Relaxed structures from a DFT study of a neutral B atom on Ge's site in H-covered Ge(111)

They can include metastable forms and reference structures, such as a clean host or a free molecule. Learned potentials proposed many of the starting structures, and made any amorphous part.

A slab (BGe107H18), relaxed in r2SCAN+rVV10 with the first 27 atoms held:
126
Lattice="12.0007 0 0 -6.0004 10.3929 0 0 0 32.5" pbc="T T F"
H 0 2.309 6
H 4 2.309 6
H 8.001 2.309 6
H -2 5.774 6
H 2 5.774 6
H 6 5.774 6
H -4 9.238 6
H 0 9.238 6
H 4 9.238 6
Ge 0 2.309 7.54
Ge 4 2.309 7.54
Ge 8.001 2.309 7.54
Ge -2 5.774 7.54
Ge 2 5.774 7.54
Ge 6 5.774 7.54
Ge -4 9.238 7.54
Ge 0 9.238 7.54
Ge 4 9.238 7.54
Ge 2 1.155 8.357
Ge 6 1.155 8.357
Ge 10.001 1.155 8.357
Ge 0 4.619 8.357
Ge 4 4.619 8.357
Ge 8.001 4.619 8.357
Ge -2 8.083 8.357
Ge 2 8.083 8.357
Ge 6 8.083 8.357
Ge 2.004 1.153 10.794
Ge 6.004 1.153 10.795
Ge 10.005 1.152 10.795
Ge 0.004 4.617 10.794
Ge 4.005 4.617 10.794
Ge 8.004 4.618 10.795
Ge -1.997 8.082 10.794
Ge 2.004 8.082 10.794
Ge 6.004 8.081 10.793
Ge -1.996 3.462 11.615
Ge 2.004 3.462 11.613
Ge 6.004 3.462 11.615
Ge -3.996 6.928 11.615
Ge 0.003 6.927 11.613
Ge 4.004 6.927 11.613
Ge -5.995 10.39 11.615
Ge -1.998 10.39 11.615
Ge 2.004 10.391 11.616
Ge -1.991 3.46 14.062
Ge 2.009 3.459 14.059
Ge 6.008 3.46 14.062
Ge -3.992 6.928 14.062
Ge 0.008 6.924 14.059
Ge 4.009 6.924 14.059
Ge -5.989 10.387 14.062
Ge -1.995 10.387 14.062
Ge 2.008 10.388 14.063
Ge 0.008 2.304 14.883
Ge 4.006 2.305 14.884
Ge 8.007 2.306 14.884
Ge -1.995 5.772 14.883
Ge 2.006 5.771 14.879
Ge 6.008 5.773 14.884
Ge -3.993 9.235 14.901
Ge 0.004 9.235 14.884
Ge 4.009 9.234 14.884
Ge 0.015 2.3 17.328
Ge 4.012 2.301 17.33
Ge 8.013 2.302 17.33
Ge -1.987 5.769 17.329
Ge 2.013 5.766 17.323
Ge 6.013 5.769 17.329
Ge 0.011 9.23 17.329
Ge 4.016 9.229 17.329
Ge -3.987 9.231 17.355
Ge 0.006 4.613 18.149
Ge 2.008 8.08 18.149
Ge 6.008 1.15 18.157
Ge 10.01 1.149 18.157
Ge 2.008 1.157 18.177
Ge 4.009 4.615 18.15
Ge 8.008 4.616 18.157
Ge -1.986 8.075 18.178
Ge 6.003 8.076 18.177
Ge 6.018 1.146 20.6
Ge 10.019 1.144 20.599
Ge 2.018 1.163 20.626
Ge 0.029 4.615 20.586
Ge 4.006 4.616 20.589
Ge 8.017 4.609 20.601
Ge -1.967 8.064 20.627
Ge 2.018 8.06 20.586
Ge 6.002 8.063 20.626
Ge -1.984 3.464 21.424
Ge 6.001 3.464 21.425
Ge -3.991 6.924 21.438
Ge -5.989 10.387 21.438
Ge -1.991 10.387 21.438
Ge 2.009 10.38 21.424
Ge 2.008 3.479 21.466
Ge 0.027 6.913 21.466
Ge 3.991 6.914 21.466
Ge -1.97 3.455 23.862
Ge 6.012 3.458 23.864
Ge 2.019 3.722 23.903
Ge 0.257 6.781 23.901
Ge 3.787 6.784 23.903
Ge -3.98 6.9 23.876
Ge -5.993 10.389 23.877
Ge -1.964 10.39 23.876
Ge 2.023 10.372 23.862
B 2.016 5.765 24.536
Ge 8.015 2.302 24.63
Ge 0.069 2.354 24.62
Ge 3.961 2.358 24.622
Ge -1.908 5.783 24.619
Ge 5.939 5.784 24.622
Ge -3.984 9.229 24.63
Ge 0.037 9.156 24.62
Ge 3.996 9.157 24.619
H 2.017 5.764 25.741
H 0.015 2.33 26.163
H 4.018 2.331 26.165
H 8.018 2.301 26.171
H -1.956 5.749 26.163
H 5.992 5.75 26.165
H -3.983 9.229 26.173
H 0.043 9.213 26.163
H 3.99 9.215 26.163

A slab (BGe107H18), relaxed in r2SCAN+rVV10 with the first 27 atoms held:
126
Lattice="12.0007 0 0 -6.0004 10.3929 0 0 0 32.5" pbc="T T F"
H 0 2.309 6
H 4 2.309 6
H 8.001 2.309 6
H -2 5.774 6
H 2 5.774 6
H 6 5.774 6
H -4 9.238 6
H 0 9.238 6
H 4 9.238 6
Ge 0 2.309 7.54
Ge 4 2.309 7.54
Ge 8.001 2.309 7.54
Ge -2 5.774 7.54
Ge 2 5.774 7.54
Ge 6 5.774 7.54
Ge -4 9.238 7.54
Ge 0 9.238 7.54
Ge 4 9.238 7.54
Ge 2 1.155 8.357
Ge 6 1.155 8.357
Ge 10.001 1.155 8.357
Ge 0 4.619 8.357
Ge 4 4.619 8.357
Ge 8.001 4.619 8.357
Ge -2 8.083 8.357
Ge 2 8.083 8.357
Ge 6 8.083 8.357
Ge 2.003 1.153 10.794
Ge 6.003 1.153 10.794
Ge 10.004 1.153 10.794
Ge 0.003 4.617 10.794
Ge 4.004 4.617 10.794
Ge 8.004 4.618 10.795
Ge -1.998 8.081 10.795
Ge 2.004 8.081 10.794
Ge 6.005 8.081 10.795
Ge -1.997 3.463 11.614
Ge 2.004 3.462 11.613
Ge 6.004 3.463 11.614
Ge -3.996 6.926 11.622
Ge 0.003 6.926 11.614
Ge 4.004 6.926 11.614
Ge -5.997 10.391 11.614
Ge -1.997 10.391 11.614
Ge 2.004 10.391 11.612
Ge -1.991 3.46 14.061
Ge 2.008 3.46 14.059
Ge 6.008 3.46 14.06
Ge -3.992 6.924 14.072
Ge 0.008 6.923 14.061
Ge 4.008 6.923 14.06
Ge -5.992 10.388 14.06
Ge -1.993 10.389 14.06
Ge 2.008 10.388 14.058
Ge 0.007 2.306 14.884
Ge 4.006 2.306 14.883
Ge 8.007 2.306 14.881
Ge -1.99 5.768 14.892
Ge 2.007 5.77 14.884
Ge 6.004 5.768 14.891
Ge -3.994 9.238 14.891
Ge 0.006 9.235 14.881
Ge 4.006 9.235 14.882
Ge 0.016 2.303 17.329
Ge 4.011 2.303 17.329
Ge 8.013 2.301 17.327
Ge -1.977 5.76 17.34
Ge 2.014 5.764 17.329
Ge 6.006 5.761 17.339
Ge -3.987 9.24 17.339
Ge 0.014 9.231 17.327
Ge 4.012 9.231 17.327
Ge 2.009 1.161 18.176
Ge 6.007 1.151 18.155
Ge 10.01 1.151 18.155
Ge 0.02 4.607 18.177
Ge 3.999 4.608 18.176
Ge 8.009 4.613 18.154
Ge -1.991 8.079 18.154
Ge 2.008 8.077 18.155
Ge 6.008 8.079 18.154
Ge 6.013 1.148 20.598
Ge 10.025 1.148 20.598
Ge 2.019 1.188 20.621
Ge 0.059 4.585 20.623
Ge 3.981 4.586 20.621
Ge 8.021 4.602 20.594
Ge -1.976 8.074 20.594
Ge 2.018 8.065 20.598
Ge 6.015 8.075 20.594
Ge -1.982 3.468 21.425
Ge 6.004 3.468 21.426
Ge -3.989 6.922 21.411
Ge 0.006 6.911 21.425
Ge 4.015 6.913 21.425
Ge -5.979 10.388 21.425
Ge -2.001 10.388 21.426
Ge 2.011 10.387 21.417
Ge 2.011 3.458 21.61
B 2.025 3.45 23.695
Ge -3.976 6.915 23.844
Ge 0.041 0.056 23.862
Ge 4.005 0.056 23.862
Ge -1.906 3.432 23.861
Ge 5.954 3.433 23.862
Ge 0.075 6.863 23.861
Ge 3.972 6.865 23.862
Ge 2.022 10.38 23.855
Ge 0.297 2.461 24.48
Ge 3.738 2.461 24.48
Ge 2.018 5.441 24.48
Ge 8.019 2.31 24.623
Ge -1.975 5.76 24.611
Ge 6.011 5.761 24.612
Ge -3.984 9.235 24.612
Ge 0.009 9.222 24.623
Ge 4.025 9.224 24.623
H 0.307 2.465 26.026
H 3.732 2.465 26.027
H 2.019 5.431 26.027
H 8.021 2.296 26.166
H -1.989 5.768 26.153
H 6.027 5.769 26.155
H -3.982 9.218 26.155
H 0.022 9.227 26.166
H 4.014 9.23 26.166

A slab (BGe107H18), relaxed in r2SCAN+rVV10 with the first 27 atoms held:
126
Lattice="12.0007 0 0 -6.0004 10.3929 0 0 0 32.5" pbc="T T F"
H 0 2.309 6
H 4 2.309 6
H 8.001 2.309 6
H -2 5.774 6
H 2 5.774 6
H 6 5.774 6
H -4 9.238 6
H 0 9.238 6
H 4 9.238 6
Ge 0 2.309 7.54
Ge 4 2.309 7.54
Ge 8.001 2.309 7.54
Ge -2 5.774 7.54
Ge 2 5.774 7.54
Ge 6 5.774 7.54
Ge -4 9.238 7.54
Ge 0 9.238 7.54
Ge 4 9.238 7.54
Ge 2 1.155 8.357
Ge 6 1.155 8.357
Ge 10.001 1.155 8.357
Ge 0 4.619 8.357
Ge 4 4.619 8.357
Ge 8.001 4.619 8.357
Ge -2 8.083 8.357
Ge 2 8.083 8.357
Ge 6 8.083 8.357
Ge 2.004 1.152 10.793
Ge 6.004 1.153 10.794
Ge 10.005 1.153 10.794
Ge 0.003 4.617 10.793
Ge 4.004 4.617 10.793
Ge 8.004 4.62 10.796
Ge -1.999 8.08 10.796
Ge 2.004 8.08 10.794
Ge 6.007 8.079 10.796
Ge -1.998 3.464 11.614
Ge 2.003 3.463 11.612
Ge 6.004 3.464 11.614
Ge -3.997 6.927 11.633
Ge 0.002 6.927 11.614
Ge 4.005 6.927 11.614
Ge -5.996 10.39 11.614
Ge -1.998 10.39 11.614
Ge 2.003 10.391 11.613
Ge -1.991 3.461 14.06
Ge 2.009 3.459 14.056
Ge 6.008 3.461 14.06
Ge -3.991 6.923 14.089
Ge 0.008 6.923 14.06
Ge 4.01 6.923 14.059
Ge -5.99 10.388 14.059
Ge -1.993 10.388 14.059
Ge 2.008 10.388 14.057
Ge 0.005 2.306 14.88
Ge 4.006 2.306 14.88
Ge 8.006 2.306 14.882
Ge -1.985 5.765 14.904
Ge 2.006 5.771 14.88
Ge 5.998 5.766 14.903
Ge -3.994 9.244 14.903
Ge 0.006 9.235 14.882
Ge 4.006 9.235 14.882
Ge 0.025 2.307 17.321
Ge 4.003 2.308 17.321
Ge 8.014 2.3 17.326
Ge 2.015 5.754 17.321
Ge 0.015 9.231 17.326
Ge 4.014 9.23 17.326
Ge -1.965 5.753 17.355
Ge 5.994 5.754 17.354
Ge -3.986 9.254 17.354
Ge 6.001 1.154 18.149
Ge 10.015 1.154 18.15
Ge 8.009 4.615 18.15
Ge -1.993 8.078 18.15
Ge 2.008 8.071 18.15
Ge 6.011 8.078 18.15
Ge 2.008 1.177 18.202
Ge 0.032 4.601 18.204
Ge 3.985 4.601 18.202
Ge 6.012 1.148 20.594
Ge 10.028 1.146 20.593
Ge 8.02 4.598 20.588
Ge -1.972 8.077 20.588
Ge 2.021 8.064 20.593
Ge 6.013 8.076 20.588
Ge 2.019 1.408 20.653
Ge 0.249 4.475 20.652
Ge 3.791 4.477 20.653
B 2.01 3.458 21.335
Ge 0.058 0.034 21.387
Ge 3.966 0.037 21.388
Ge -1.929 3.475 21.388
Ge 5.951 3.475 21.388
Ge -3.987 6.921 21.398
Ge 0.027 6.861 21.388
Ge 4 6.861 21.386
Ge 2.011 10.387 21.402
Ge 2.02 3.453 23.428
Ge 4.022 0 23.825
Ge -1.968 3.445 23.825
Ge 6.012 3.445 23.825
Ge -3.977 6.915 23.837
Ge 0.033 6.91 23.825
Ge 4.012 6.91 23.824
Ge -5.978 10.392 23.824
Ge 2.022 10.381 23.839
Ge 0.104 2.347 24.498
Ge 3.931 2.349 24.496
Ge 2.02 5.665 24.498
Ge 8.018 2.304 24.615
Ge -1.975 5.759 24.613
Ge 6.013 5.76 24.612
Ge -3.982 9.234 24.612
Ge 0.014 9.226 24.615
Ge 4.022 9.225 24.614
H 0.261 2.436 26.029
H 3.774 2.44 26.027
H 2.021 5.484 26.029
H 8.02 2.306 26.158
H -1.977 5.76 26.155
H 6.018 5.761 26.154
H -3.981 9.23 26.154
H 0.013 9.224 26.158
H 4.025 9.224 26.157

A slab (BGe107H18), relaxed in r2SCAN+rVV10 with the first 27 atoms held:
126
Lattice="12.0007 0 0 -6.0004 10.3929 0 0 0 32.5" pbc="T T F"
H 0 2.309 6
H 4 2.309 6
H 8.001 2.309 6
H -2 5.774 6
H 2 5.774 6
H 6 5.774 6
H -4 9.238 6
H 0 9.238 6
H 4 9.238 6
Ge 0 2.309 7.54
Ge 4 2.309 7.54
Ge 8.001 2.309 7.54
Ge -2 5.774 7.54
Ge 2 5.774 7.54
Ge 6 5.774 7.54
Ge -4 9.238 7.54
Ge 0 9.238 7.54
Ge 4 9.238 7.54
Ge 2 1.155 8.357
Ge 6 1.155 8.357
Ge 10.001 1.155 8.357
Ge 0 4.619 8.357
Ge 4 4.619 8.357
Ge 8.001 4.619 8.357
Ge -2 8.083 8.357
Ge 2 8.083 8.357
Ge 6 8.083 8.357
Ge 2.003 1.153 10.793
Ge 6.004 1.153 10.792
Ge 10.005 1.153 10.793
Ge 0.004 4.617 10.792
Ge 4.003 4.617 10.793
Ge 8.005 4.617 10.793
Ge -1.996 8.08 10.793
Ge 2.004 8.08 10.793
Ge 6.005 8.081 10.804
Ge 0.003 0.004 11.623
Ge -1.996 3.463 11.614
Ge 2.002 3.463 11.614
Ge 6.003 3.463 11.611
Ge -3.992 6.924 11.625
Ge 0.003 6.926 11.614
Ge 3.998 6.924 11.623
Ge -1.997 10.391 11.611
Ge 2.003 10.391 11.611
Ge 0.009 0.01 14.073
Ge -1.989 3.461 14.059
Ge 2.005 3.461 14.059
Ge 6.009 3.459 14.055
Ge -3.977 6.915 14.075
Ge 0.009 6.92 14.059
Ge 3.996 6.916 14.073
Ge -1.991 10.388 14.054
Ge 2.008 10.388 14.055
Ge 0.005 2.327 14.914
Ge 4.004 2.307 14.878
Ge 8.007 2.308 14.878
Ge -1.976 5.76 14.916
Ge 1.987 5.761 14.914
Ge 6.006 5.771 14.877
Ge -3.995 9.235 14.877
Ge 0.005 9.233 14.878
Ge 4.006 9.235 14.877
Ge 4.008 2.305 17.32
Ge 8.02 2.305 17.321
Ge 6.015 5.762 17.316
Ge -3.983 9.231 17.316
Ge 0.014 9.223 17.321
Ge 4.013 9.231 17.316
Ge 0.013 2.36 17.368
Ge -1.933 5.735 17.37
Ge 1.963 5.737 17.368
Ge 1.995 1.151 18.14
Ge 6.007 1.151 18.134
Ge 10.019 1.15 18.14
Ge 4.001 4.625 18.14
Ge 8.015 4.625 18.14
Ge -1.998 8.068 18.14
Ge 2.013 8.069 18.14
Ge 6.008 8.079 18.136
Ge 0.008 4.614 18.417
B 0.021 4.607 20.54
Ge 6.019 1.144 20.575
Ge 2.002 1.202 20.576
Ge 10.036 1.202 20.577
Ge 3.961 4.593 20.577
Ge 8.081 4.593 20.577
Ge -1.937 8.026 20.577
Ge 1.977 8.028 20.577
Ge 6.021 8.071 20.576
Ge -1.749 3.594 21.272
Ge 1.774 3.595 21.272
Ge 0.013 6.646 21.272
Ge 0.012 0.001 21.38
Ge 6.013 3.469 21.376
Ge -3.98 6.917 21.38
Ge 4.006 6.918 21.38
Ge -1.998 10.38 21.375
Ge 2.021 10.381 21.376
Ge -1.943 3.473 23.718
Ge 1.983 3.474 23.717
Ge 0.021 6.875 23.718
Ge 6.021 3.455 23.809
Ge -3.971 6.912 23.82
Ge 4.014 6.912 23.82
Ge -5.979 10.389 23.82
Ge -1.982 10.38 23.809
Ge 2.022 10.38 23.809
Ge 3.982 2.32 24.531
Ge 8.054 2.319 24.533
Ge 0.018 9.187 24.533
Ge 0.018 2.318 24.588
Ge -1.964 5.753 24.589
Ge 2.002 5.754 24.588
Ge 6.02 5.764 24.601
Ge -3.982 9.226 24.601
Ge 4.019 9.227 24.601
H 0.02 2.328 26.13
H 3.915 2.359 26.072
H 8.123 2.358 26.074
H -1.953 5.747 26.131
H 1.993 5.747 26.13
H 6.021 5.756 26.144
H 0.019 9.107 26.074
H -3.975 9.23 26.143
H 4.014 9.23 26.143

A slab (BGe107H18), relaxed in r2SCAN+rVV10 with the first 27 atoms held:
126
Lattice="12.0007 0 0 -6.0004 10.3929 0 0 0 32.5" pbc="T T F"
H 0 2.309 6
H 4 2.309 6
H 8.001 2.309 6
H -2 5.774 6
H 2 5.774 6
H 6 5.774 6
H -4 9.238 6
H 0 9.238 6
H 4 9.238 6
Ge 0 2.309 7.54
Ge 4 2.309 7.54
Ge 8.001 2.309 7.54
Ge -2 5.774 7.54
Ge 2 5.774 7.54
Ge 6 5.774 7.54
Ge -4 9.238 7.54
Ge 0 9.238 7.54
Ge 4 9.238 7.54
Ge 2 1.155 8.357
Ge 6 1.155 8.357
Ge 10.001 1.155 8.357
Ge 0 4.619 8.357
Ge 4 4.619 8.357
Ge 8.001 4.619 8.357
Ge -2 8.083 8.357
Ge 2 8.083 8.357
Ge 6 8.083 8.357
Ge 2.007 1.206 10.808
Ge 6.001 1.154 10.787
Ge 10.013 1.154 10.787
Ge 0.057 4.586 10.808
Ge 3.959 4.588 10.808
Ge 8.008 4.611 10.784
Ge -1.989 8.08 10.784
Ge 2.007 8.073 10.787
Ge 6.005 8.081 10.784
Ge 0.016 0.002 11.597
Ge 3.986 0.003 11.597
Ge 8.002 -0.001 11.595
Ge -1.987 3.475 11.597
Ge 5.991 3.475 11.597
Ge -3.998 6.927 11.596
Ge -0.002 6.912 11.597
Ge 4.006 6.913 11.597
Ge 2.002 3.463 11.858
Ge 0.029 0.053 14.034
Ge 3.995 0.053 14.033
Ge -1.924 3.442 14.033
Ge 5.952 3.443 14.033
B 2.014 3.456 13.994
Ge -3.986 6.92 14.033
Ge 0.057 6.874 14.033
Ge 3.969 6.876 14.034
Ge 2.012 10.386 14.033
Ge 0.245 2.443 14.731
Ge 3.767 2.444 14.731
Ge 2.007 5.495 14.731
Ge 8.007 2.318 14.828
Ge -1.986 5.766 14.831
Ge 5.999 5.767 14.832
Ge -3.995 9.243 14.832
Ge -0.004 9.228 14.828
Ge 4.015 9.229 14.829
Ge 0.05 2.319 17.191
Ge 3.981 2.32 17.189
Ge 2.017 5.725 17.192
Ge 8.016 2.302 17.266
Ge -1.976 5.76 17.274
Ge 6.01 5.76 17.274
Ge -3.984 9.237 17.274
Ge 0.015 9.228 17.266
Ge 4.017 9.228 17.266
Ge 5.982 1.165 18.041
Ge 10.041 1.165 18.043
Ge 2.012 8.043 18.043
Ge 2.011 1.163 18.088
Ge 0.026 4.604 18.089
Ge 3.999 4.605 18.088
Ge 8.013 4.614 18.092
Ge -1.99 8.075 18.092
Ge 6.013 8.076 18.092
Ge 2.019 1.147 20.53
Ge 6.003 1.153 20.493
Ge 10.034 1.153 20.495
Ge 0.021 4.607 20.53
Ge 4.017 4.607 20.53
Ge 8.019 4.608 20.534
Ge -1.982 8.072 20.534
Ge 2.019 8.056 20.494
Ge 6.019 8.072 20.534
Ge -1.98 3.453 21.348
Ge 6.015 3.453 21.348
Ge 0.02 6.917 21.348
Ge 4.014 6.918 21.348
Ge -5.984 10.386 21.348
Ge -1.983 10.386 21.347
Ge 2.016 10.383 21.287
Ge 2.017 3.454 21.36
Ge -3.983 6.919 21.357
Ge 2.02 10.381 23.733
Ge -1.978 3.45 23.788
Ge 2.021 3.452 23.8
Ge 6.02 3.45 23.788
Ge -3.98 6.917 23.796
Ge 0.023 6.917 23.788
Ge 4.018 6.917 23.788
Ge -5.982 10.383 23.788
Ge -1.978 10.383 23.788
Ge 0.02 2.297 24.58
Ge 4.023 2.296 24.579
Ge 8.022 2.287 24.555
Ge -1.977 5.761 24.573
Ge 2.021 5.763 24.58
Ge 6.019 5.761 24.573
Ge -3.979 9.229 24.573
Ge 0.031 9.232 24.555
Ge 4.011 9.232 24.555
H 0.015 2.292 26.122
H 4.031 2.292 26.122
H 8.024 2.252 26.097
H -1.969 5.756 26.116
H 2.023 5.769 26.122
H 6.016 5.757 26.115
H -3.977 9.234 26.115
H 0.062 9.247 26.097
H 3.984 9.248 26.097

A slab (BGe107H17), relaxed in r2SCAN+rVV10 with the first 27 atoms held:
125
Lattice="12.0007 0 0 -6.0004 10.3929 0 0 0 32.5" pbc="T T F"
H 0 2.309 6
H 4 2.309 6
H 8.001 2.309 6
H -2 5.774 6
H 2 5.774 6
H 6 5.774 6
H -4 9.238 6
H 0 9.238 6
H 4 9.238 6
Ge 0 2.309 7.54
Ge 4 2.309 7.54
Ge 8.001 2.309 7.54
Ge -2 5.774 7.54
Ge 2 5.774 7.54
Ge 6 5.774 7.54
Ge -4 9.238 7.54
Ge 0 9.238 7.54
Ge 4 9.238 7.54
Ge 2 1.155 8.357
Ge 6 1.155 8.357
Ge 10.001 1.155 8.357
Ge 0 4.619 8.357
Ge 4 4.619 8.357
Ge 8.001 4.619 8.357
Ge -2 8.083 8.357
Ge 2 8.083 8.357
Ge 6 8.083 8.357
Ge 2.003 1.153 10.794
Ge 6.003 1.152 10.796
Ge 10.004 1.152 10.796
Ge 0.003 4.617 10.794
Ge 4.004 4.617 10.794
Ge 8.004 4.617 10.796
Ge -1.997 8.082 10.794
Ge 2.003 8.082 10.794
Ge 6.004 8.082 10.794
Ge -1.995 3.461 11.613
Ge 2.005 3.462 11.609
Ge 6.005 3.461 11.612
Ge -3.995 6.928 11.613
Ge 0.005 6.926 11.609
Ge 4.005 6.926 11.609
Ge -5.994 10.389 11.613
Ge -1.998 10.389 11.613
Ge 2.005 10.389 11.613
Ge -1.992 3.46 14.061
Ge 2.008 3.459 14.056
Ge 6.007 3.46 14.06
Ge -3.992 6.928 14.062
Ge 0.007 6.924 14.056
Ge 4.008 6.924 14.056
Ge -5.99 10.387 14.062
Ge -1.996 10.387 14.062
Ge 2.008 10.388 14.061
Ge 0.011 2.303 14.875
Ge 4.008 2.303 14.875
Ge 8.009 2.304 14.877
Ge -1.991 5.77 14.875
Ge 2.009 5.768 14.869
Ge 6.01 5.771 14.875
Ge -3.991 9.233 14.895
Ge 0.007 9.232 14.875
Ge 4.011 9.232 14.875
Ge 0.013 2.298 17.323
Ge 4.011 2.299 17.323
Ge 8.012 2.302 17.324
Ge -1.991 5.769 17.323
Ge 2.012 5.767 17.316
Ge 6.014 5.769 17.323
Ge 0.008 9.232 17.323
Ge 4.017 9.231 17.323
Ge -3.987 9.23 17.353
Ge 6.013 1.146 18.14
Ge 10.015 1.146 18.139
Ge 0.013 4.61 18.126
Ge 4.014 4.61 18.126
Ge 8.014 4.612 18.14
Ge 2.014 8.076 18.126
Ge 2.014 1.155 18.161
Ge -1.977 8.07 18.162
Ge 6.007 8.07 18.161
Ge 2.017 1.148 20.616
Ge 6.015 1.145 20.585
Ge 10.018 1.144 20.585
Ge 0.015 4.609 20.571
Ge 4.016 4.61 20.571
Ge 8.016 4.611 20.585
Ge -1.98 8.071 20.616
Ge 2.017 8.075 20.571
Ge 6.014 8.073 20.615
Ge -1.982 3.454 21.395
Ge 2.017 3.476 21.404
Ge 6.017 3.454 21.396
Ge -3.982 6.914 21.42
Ge 0.039 6.905 21.405
Ge 3.999 6.907 21.403
Ge -5.986 10.385 21.421
Ge -1.979 10.384 21.42
Ge 2.018 10.382 21.396
Ge -1.983 3.452 23.834
Ge 6.02 3.452 23.836
Ge 2.019 10.384 23.835
Ge 2.018 3.676 23.878
Ge 0.216 6.804 23.88
Ge 3.826 6.806 23.878
Ge -3.98 6.911 23.861
Ge -5.986 10.385 23.862
Ge -1.975 10.383 23.861
B 2.023 5.76 24.091
Ge 3.992 2.349 24.603
Ge 8.021 2.297 24.618
Ge 0.047 2.352 24.605
Ge -1.917 5.758 24.603
Ge 5.962 5.76 24.603
Ge -3.98 9.225 24.631
Ge 0.054 9.174 24.603
Ge 3.986 9.174 24.606
H 0.036 2.341 26.149
H 4.007 2.339 26.147
H -1.93 5.747 26.146
H 5.978 5.752 26.147
H 0.056 9.19 26.147
H 3.989 9.188 26.149
H 8.024 2.296 26.16
H -3.976 9.224 26.174
